Relaxed surfaces of Nb2NC (P63/mmc)

Miller indices refer to the conventional cell with roughly a = 3.1 Å, c = 21.4 Å. A slab's termination, or an adsorbate's site, needn't be the most stable one. Unless it was free, the lattice is the bulk crystal's, which may come from another functional.

A (10-14) slab (20 C, 20 N and 40 Nb atoms), relaxed in r2SCAN:
80
Lattice="3.1431 0 0 0 23.5144 0 0 0 27.9206" pbc="T T F"
Nb 0 14.666 7.649
Nb 0 20.185 8.367
C 0 9.704 8.537
N 0 12.868 8.464
C 1.572 15.691 8.602
Nb 1.572 11.176 8.673
Nb 1.572 8.264 9.027
N 0 6.615 9.122
N 0 18.455 9.238
C 1.572 21.174 9.337
C 0 3.495 9.387
Nb 1.572 5.003 9.491
Nb 1.572 2.021 9.932
Nb 1.572 13.763 9.915
Nb 0 16.428 9.948
N 0 0.485 10.164
Nb 1.572 19.195 10.629
N 1.572 11.662 10.735
Nb 0 21.867 10.711
Nb 0 10.031 10.863
C 1.572 8.516 11.094
C 0 14.538 11.192
Nb 0 7.054 11.381
N 1.572 5.409 11.512
N 1.572 17.183 11.538
Nb 0 3.8 11.698
C 0 19.986 11.911
C 1.572 2.302 12.006
Nb 0 0.793 12.247
Nb 0 12.573 12.261
N 1.572 22.677 12.352
Nb 1.572 15.148 12.526
Nb 0 18.037 12.956
N 0 10.472 13.154
Nb 1.572 8.783 13.275
Nb 1.572 20.58 13.272
C 0 7.302 13.51
C 1.572 13.245 13.593
Nb 1.572 5.821 13.783
N 0 4.195 13.96
N 0 15.952 13.96
Nb 1.572 2.569 14.138
C 1.572 18.66 14.327
C 0 1.088 14.411
Nb 1.572 11.324 14.648
Nb 1.572 23.121 14.646
N 0 21.432 14.766
Nb 0 13.867 14.965
Nb 1.572 16.756 15.395
N 1.572 9.227 15.568
Nb 0 7.598 15.674
Nb 0 19.332 15.659
C 1.572 6.088 15.915
C 0 11.918 16.009
Nb 0 4.591 16.223
N 1.572 2.981 16.408
N 1.572 14.721 16.382
Nb 0 1.337 16.54
C 0 17.366 16.729
C 1.572 23.389 16.827
Nb 0 21.874 17.058
Nb 0 10.037 17.21
N 1.572 20.242 17.185
Nb 1.572 12.71 17.291
N 0 7.905 17.757
Nb 1.572 6.369 17.989
Nb 0 15.477 17.973
Nb 1.572 18.141 18.005
Nb 1.572 3.387 18.43
C 0 4.895 18.534
C 1.572 10.73 18.584
N 0 13.449 18.682
N 0 1.775 18.799
Nb 1.572 0.126 18.894
Nb 1.572 20.729 19.247
C 1.572 16.214 19.319
C 0 22.2 19.383
N 0 19.036 19.457
Nb 0 11.72 19.554
Nb 0 17.238 20.272
